Relaxed structures: P63mc ZnO(11-20) on P2/c Lu2WO6(100)

2 cells of ZnO(11-20) on 1 of Lu2WO6(100), with [0001] along [010]; the film is strained by +0.1% and −0.8% in the plane and +0.5% along its normal. The learned potential PET-MAD placed the film on the substrate, for up to three pairs of terminations. DFT then relaxed up to 6 Å on each side of the interface, with the rest of the substrate held and the rest of the film rigid, and the same atoms of each slab alone.

The strained slab of P63mc ZnO(11-20) alone (56 O and 56 Zn atoms), relaxed in r2SCAN+rVV10:
112
Lattice="5.2086 0 0 0 11.1055 0 0 0 34.56" pbc="T T F"
O 5.001 1.007 6.737
O 2.394 2.959 6.736
O 5.002 6.559 6.737
O 2.395 8.511 6.737
Zn 3.18 1.28 6.983
Zn 0.574 2.686 6.985
Zn 3.18 6.831 6.983
Zn 0.575 8.238 6.986
Zn 0.433 0.092 8.316
Zn 3.036 3.872 8.316
Zn 0.433 5.645 8.316
Zn 3.037 9.424 8.315
O 2.402 0.166 8.368
O 5.006 3.8 8.372
O 2.402 5.718 8.368
O 5.006 9.352 8.371
O 5.021 1.032 9.971
Zn 3.045 1.067 10.007
Zn 0.441 2.892 10.007
O 2.416 2.93 9.969
Zn 3.045 6.62 10.007
O 5.02 6.585 9.971
Zn 0.441 8.445 10.007
O 2.416 8.483 9.969
Zn 0.434 0.131 11.596
O 2.409 0.135 11.605
Zn 3.037 3.827 11.597
O 5.013 3.825 11.607
Zn 0.434 5.684 11.596
O 2.409 5.688 11.605
Zn 3.037 9.379 11.597
O 5.013 9.377 11.607
Zn 3.044 1.046 13.219
O 5.018 1.048 13.218
Zn 0.44 2.912 13.218
O 2.413 2.909 13.219
Zn 3.044 6.598 13.219
O 5.018 6.601 13.218
Zn 0.44 8.464 13.218
O 2.413 8.462 13.219
Zn 0.44 0.135 14.842
O 2.413 0.133 14.842
Zn 3.044 3.822 14.842
O 5.018 3.824 14.842
Zn 0.44 5.688 14.842
O 2.413 5.686 14.842
Zn 3.044 9.375 14.842
O 5.018 9.377 14.842
Zn 3.044 1.046 16.466
O 5.018 1.048 16.465
Zn 0.44 2.912 16.465
O 2.413 2.909 16.466
Zn 3.044 6.598 16.466
O 5.018 6.601 16.465
Zn 0.44 8.464 16.465
O 2.413 8.462 16.466
Zn 0.44 0.135 18.089
O 2.413 0.133 18.089
Zn 3.044 3.822 18.089
O 5.018 3.824 18.089
Zn 0.44 5.688 18.089
O 2.413 5.686 18.089
Zn 3.044 9.375 18.089
O 5.018 9.377 18.089
Zn 3.044 1.046 19.713
O 5.018 1.048 19.712
Zn 0.44 2.912 19.712
O 2.413 2.909 19.713
Zn 3.044 6.598 19.713
O 5.018 6.601 19.712
Zn 0.44 8.464 19.712
O 2.413 8.462 19.713
Zn 0.44 0.135 21.336
O 2.413 0.133 21.336
Zn 3.044 3.822 21.336
O 5.018 3.824 21.336
Zn 0.44 5.688 21.336
O 2.413 5.686 21.336
Zn 3.044 9.375 21.336
O 5.018 9.377 21.336
Zn 3.044 1.046 22.96
O 5.018 1.048 22.959
Zn 0.44 2.912 22.959
O 2.413 2.909 22.96
Zn 3.044 6.598 22.96
O 5.018 6.601 22.959
Zn 0.44 8.464 22.959
O 2.413 8.462 22.96
Zn 0.45 0.116 24.556
O 2.423 0.152 24.59
Zn 3.054 3.842 24.555
O 5.027 3.809 24.589
Zn 0.45 5.669 24.556
O 2.423 5.704 24.59
Zn 3.054 9.395 24.555
O 5.027 9.361 24.589
O 5.013 1.022 26.192
Zn 3.045 1.095 26.242
Zn 0.44 2.868 26.244
O 2.408 2.942 26.193
Zn 3.045 6.648 26.242
O 5.013 6.575 26.192
Zn 0.44 8.421 26.244
O 2.408 8.494 26.193
Zn 3.183 4.056 27.578
Zn 0.581 5.463 27.58
Zn 3.183 9.609 27.578
Zn 0.581 11.016 27.58
O 2.401 0.185 27.824
O 5.005 3.785 27.822
O 2.401 5.737 27.824
O 5.005 9.337 27.822

The interface (24 Lu, 128 O, 12 W and 56 Zn atoms), relaxed in r2SCAN+rVV10:
220
Lattice="5.2086 0 0 0 11.1055 0 0 0 57.6" pbc="T T F"
O 4.794 1.45 6.516
O 4.37 4.449 6.761
Lu 0.748 3.287 6.879
O 1.747 5.357 7.343
O 2.905 10.811 7.337
W 3.883 1.038 7.999
O 2.578 2.432 8.072
O 2.698 7.945 8.289
W 1.388 6.66 8.517
O 0.241 8.171 8.575
Lu 3.655 4.357 8.669
O 5.128 2.796 8.779
Lu 1.645 9.888 8.851
O 0.024 0.209 8.986
O 5.152 5.829 9.405
O 2.737 0.485 9.834
O 2.481 6.039 9.902
Lu 4.029 7.631 10.241
Lu 1.265 2.019 10.287
O 2.819 3.528 10.722
O 2.414 9.063 10.714
O 5.097 9.324 11.284
O 0.186 3.718 11.433
Lu 3.556 10.86 11.711
O 5.027 1.335 11.784
Lu 1.634 5.259 11.786
O 0.186 6.939 11.825
W 3.932 3.013 12.314
W 1.277 8.565 12.314
O 2.504 1.693 12.387
O 2.705 7.246 12.387
O 3.386 4.669 12.962
O 1.823 10.222 12.962
O 0.727 5.125 13.797
O 4.481 10.677 13.797
Lu 0.957 1.065 13.905
Lu 4.252 6.618 13.905
O 4.481 2.559 14.012
O 0.727 8.112 14.012
O 1.823 3.015 14.848
O 3.386 8.568 14.848
O 2.504 0.438 15.423
O 2.705 5.991 15.423
W 1.277 4.671 15.496
W 3.932 10.224 15.496
O 5.023 0.779 15.991
Lu 3.568 2.396 16.049
O 0.185 6.331 15.991
Lu 1.641 7.948 16.049
O 5.043 3.934 16.437
O 0.165 9.486 16.437
O 2.411 4.149 17.076
O 2.797 9.702 17.076
Lu 1.242 0.105 17.506
Lu 3.966 5.658 17.506
O 2.797 1.613 17.937
O 2.411 7.166 17.937
O 0.165 1.829 18.575
O 5.043 7.382 18.575
Lu 1.641 3.367 18.963
O 0.185 4.984 19.022
Lu 3.568 8.92 18.963
O 5.023 10.537 19.022
W 3.932 1.091 19.516
W 1.277 6.644 19.516
O 2.705 5.325 19.589
O 2.504 10.878 19.589
O 3.386 2.748 20.164
O 1.823 8.301 20.164
O 0.727 3.204 21
O 4.481 8.757 21
Lu 4.252 4.697 21.108
Lu 0.957 10.25 21.108
O 4.481 0.638 21.215
O 0.727 6.191 21.215
O 1.823 1.094 22.051
O 3.386 6.647 22.051
O 2.69 4.094 22.632
O 2.486 9.594 22.633
W 1.271 2.759 22.708
W 3.921 8.296 22.689
Lu 3.578 0.508 23.191
O 0.168 4.426 23.213
O 5.006 9.949 23.179
Lu 1.648 6.005 23.287
O 5.021 2.039 23.596
O 0.154 7.555 23.649
O 2.42 2.231 24.269
O 2.803 7.759 24.302
Lu 3.935 3.777 24.749
Lu 1.187 9.211 24.713
O 2.768 10.802 25.054
O 2.364 5.263 25.199
O 0.133 10.978 25.629
O 5.041 5.483 25.96
Lu 1.561 1.432 26.187
O 0.101 2.945 26.174
Lu 3.448 6.929 26.211
O 4.923 8.594 26.276
W 3.833 10.135 26.423
O 2.478 8.91 26.696
O 2.616 3.345 26.898
W 1.206 4.643 26.948
O 3.544 0.337 27.607
O 2.047 6.082 27.662
O 1.052 1.461 28.153
Lu 4.391 2.334 28.245
O 0.185 4.275 28.41
O 4.915 6.815 29.877
Zn 1.334 0.971 29.996
O 2.402 4.702 30.029
Zn 1.558 6.422 29.979
O 2.052 10.308 30.02
O 4.51 1.296 30.096
Zn 4.243 5.067 30.112
Zn 3.847 10.623 30.353
O 2.199 7.507 31.513
Zn 4.17 7.611 31.483
O 2.049 1.952 31.577
Zn 1.583 3.853 31.554
O 4.825 3.937 31.614
Zn 1.481 9.338 31.56
O 4.724 9.493 31.616
Zn 4.01 2.167 31.758
Zn 1.457 1.044 33.215
O 4.692 1.098 33.247
O 2.176 4.772 33.219
Zn 4.145 4.849 33.23
Zn 1.549 6.637 33.165
O 4.779 6.703 33.162
O 2.104 10.292 33.214
Zn 4.07 10.335 33.281
O 2.116 1.989 34.821
Zn 1.511 3.861 34.82
O 4.745 3.875 34.828
O 2.144 7.529 34.819
Zn 4.119 7.536 34.815
Zn 1.503 9.386 34.841
Zn 4.087 2.023 34.867
O 4.741 9.399 34.851
Zn 1.502 1.08 36.452
O 4.737 1.078 36.452
O 2.133 4.769 36.452
Zn 4.106 4.767 36.452
Zn 1.502 6.633 36.452
O 4.737 6.631 36.452
O 2.133 10.322 36.452
Zn 4.106 10.32 36.452
O 2.133 1.993 38.075
Zn 4.106 1.991 38.076
Zn 1.502 3.857 38.075
O 4.737 3.854 38.076
O 2.133 7.546 38.075
Zn 4.106 7.544 38.076
Zn 1.502 9.409 38.075
O 4.737 9.407 38.076
Zn 1.502 1.08 39.699
O 4.737 1.078 39.699
O 2.133 4.769 39.699
Zn 4.106 4.767 39.699
Zn 1.502 6.633 39.699
O 4.737 6.631 39.699
O 2.133 10.322 39.699
Zn 4.106 10.32 39.699
O 2.133 1.993 41.322
Zn 4.106 1.991 41.323
Zn 1.502 3.857 41.323
O 4.737 3.854 41.323
O 2.133 7.546 41.322
Zn 4.106 7.544 41.323
Zn 1.502 9.409 41.323
O 4.737 9.407 41.323
Zn 1.502 1.08 42.946
O 4.737 1.078 42.946
O 2.133 4.769 42.946
Zn 4.106 4.767 42.946
Zn 1.502 6.633 42.946
O 4.737 6.631 42.946
O 2.133 10.322 42.946
Zn 4.106 10.32 42.946
O 2.133 1.993 44.569
Zn 4.106 1.991 44.57
Zn 1.502 3.857 44.57
O 4.737 3.854 44.57
O 2.133 7.546 44.569
Zn 4.106 7.544 44.57
Zn 1.502 9.409 44.57
O 4.737 9.407 44.57
Zn 1.502 1.08 46.193
O 4.737 1.078 46.193
O 2.133 4.769 46.193
Zn 4.106 4.767 46.193
Zn 1.502 6.633 46.193
O 4.737 6.631 46.193
O 2.133 10.322 46.193
Zn 4.106 10.32 46.193
O 2.123 1.977 47.822
Zn 4.097 2.011 47.788
Zn 1.492 3.838 47.79
O 4.728 3.873 47.824
O 2.123 7.53 47.822
Zn 4.097 7.564 47.788
Zn 1.492 9.391 47.79
O 4.728 9.426 47.824
O 4.742 1.11 49.427
O 2.138 4.744 49.426
O 4.742 6.663 49.427
O 2.138 10.297 49.426
Zn 1.501 1.037 49.478
Zn 4.106 4.817 49.476
Zn 1.501 6.59 49.478
Zn 4.106 10.369 49.476
Zn 3.967 2.225 50.811
Zn 1.36 3.632 50.813
Zn 3.967 7.778 50.811
Zn 1.36 9.184 50.813
O 2.146 1.953 51.056
O 4.749 3.906 51.057
O 2.146 7.506 51.056
O 4.749 9.459 51.057
